Relaxed point defects in Sr6Bi3O2 (I4/mmm)

Each is one defect in a periodic cell, named by the atoms that it adds and removes. Nearby atoms may have rearranged, and its site needn't be the most stable one. Unless it was free, the lattice is the bulk crystal's, which may come from another functional.

One Sr vacancy (Bi15O10Sr29), relaxed in r2SCAN+rVV10:
54
Lattice="10.0033 -5.0016 0 -5.0016 -10.0033 0 22.5074 -2.5008 -13.4861" pbc="T T T"
Bi 22.491 -7.529 -13.483
Bi 27.521 -7.479 -13.48
Sr 22.321 -14.925 -11.165
Sr 25.2 -12.765 -11.194
Sr 15.112 -12.234 -11.186
Sr 19.819 -12.244 -11.193
Sr 22.697 -10.082 -11.167
Sr 19.899 -7.773 -11.189
Sr 17.596 -4.997 -11.205
Sr 22.42 -5.006 -11.206
Sr 25.009 -7.502 -11.149
O 19.894 -15.003 -10.672
O 25.124 -10.005 -10.672
O 20.008 -5 -10.685
O 14.647 -9.986 -10.58
O 20.367 -10.019 -10.583
Bi 12.479 -12.489 -8.674
Bi 12.506 -7.501 -8.659
Bi 22.535 -7.517 -8.677
Bi 17.472 -12.499 -8.647
Bi 17.544 -7.503 -8.644
Sr 9.945 -9.951 -8.284
Sr 15.01 -9.996 -8.255
Sr 20.006 -10.008 -8.258
Sr 15.066 -5.052 -8.284
Sr 20.009 -5.001 -8.315
Sr 7.501 -12.514 -5.228
Sr 12.498 -12.497 -5.221
Sr 7.497 -7.498 -5.222
Sr 12.506 -7.507 -5.212
Sr 17.509 -7.505 -5.215
Bi 4.998 -10.001 -4.816
Bi 10.005 -10.002 -4.799
Bi 14.994 -10.002 -4.782
Bi 10.008 -5.009 -4.792
Bi 15.007 -5.006 -4.8
O 7.506 -12.509 -2.808
O 2.499 -7.5 -2.796
O 7.499 -7.503 -2.802
O 12.503 -7.507 -2.788
O 7.501 -2.498 -2.797
Sr 5.003 -12.505 -2.327
Sr 9.999 -12.51 -2.325
Sr 2.498 -10 -2.326
Sr 7.51 -10.006 -2.345
Sr 5 -7.491 -2.337
Sr 10 -7.514 -2.334
Sr 2.499 -5.002 -2.302
Sr 7.493 -5.001 -2.334
Sr 12.508 -5.007 -2.323
Sr 5.004 -2.497 -2.316
Bi 5.029 -10.021 -0.065
Bi 9.978 -4.982 -0.06
Bi 0.002 -10.002 0.001
